Al4RhNi (I422)

Al4RhNi was built from Mg4RhNi (I422; itself a constructed crystal) by replacing Mg by Al.

r2SCAN: meta-GGA DFT, gave the structure
PBEsol: plane-wave DFT, relaxed for itself

Computing times, on virtual CPUs of a shared AMD EPYC server
Method | k-points | One run
r2SCAN | 9×9×9 | 60 s on 1 CPU
PBEsol | 9×9×9 | 36 s on 1 CPU
HSE06 | 7×7×7 | 70 s on 2 CPUs
HSE12s | 7×7×7 | 61 s on 2 CPUs
PBEsol+DMFT (w2dynamics) | 12×12×12 | not given
One run is the wall time to compute the 6-atom cell from scratch, at fixed geometry with those k-points, plus any analysis of its bands, orbitals and charges, which differs between methods. DMFT's k-points and times are for primitive cells, which can have fewer atoms, and one run covers its bands and all the iterations of its loop.

The properties listed below are for a state with no moment on Ni. The plasma energy is the unscreened one, from the bands' slopes on the Fermi surface, which was sampled on a fine grid of its own, and not on the k-mesh. It is not the plasmon's energy, which is shifted by transitions between bands. Among metals that have been measured, Drude fits to optical data mostly come within 10% of such values for simple and noble metals. They are up to about 40% lower for transition metals and their compounds, and lower still for strongly correlated ones. The mean over directions is a root mean square, and can be far from the value in any one direction: here the values in the basal plane and along c differ by a factor of up to 1.5. The resistivity is only the part that phonons cause in a perfect, ordered crystal, by the Boltzmann equation with harmonic phonons and no thermal expansion. In tests, half of 74 compounds measured 1.1 to 2 times r2SCAN's value, or 1.2 to 2.1 times PBEsol's, in part from their defects. A quarter measured more, carbides often several times as much, and a few about a third less than was computed. The mean over directions is the inverse of the mean conductivity, and is near a polycrystal's value.

The crystal is tetragonal (I422). Its primitive cell in fractional coordinates:
a, b, c = 4.889, 4.889, 4.889 Å; α, β, γ = 106.47°, 106.47°, 115.65°
Al 0.0648 0.5648 0.1297
Al 0.5648 0.4352 0.5
Al 0.4352 0.9352 0.8703
Al 0.9352 0.0648 0.5
Ni 0 0 0
Rh 0.5 0.5 0

Property | Method and value
Formation energy (eV/atom) | r2SCAN gives −0.576, PBEsol gives −0.572
Volume per atom (Å³) | r2SCAN gives 14.86, PBEsol gives 14.73
Resistivity from phonons at 300 K (mean over directions), in μΩ cm | PBEsol gives 15.74
Drude plasma energy (mean over directions), in eV | r2SCAN gives 6.79, PBEsol gives 6.78

It has no band gap in r2SCAN. It has none in HSE06 or HSE12s either. Dynamical mean-field theory (PBEsol+DMFT in w2dynamics; U = 8.5 eV and J = 0.93 eV on Ni d; U = 4.5 eV and J = 0.67 eV on Rh d) describes the paramagnet at 600 K. Such results depend on U and J. The paramagnet is a Fermi liquid. It has a mass enhancement of 1.1 and no large unscreened d moment.

At 0 K, r2SCAN finds an imaginary vibration in a supercell of 48 atoms, which may only come from too few k-points, though PBEsol finds no imaginary vibration in a supercell of 48 atoms.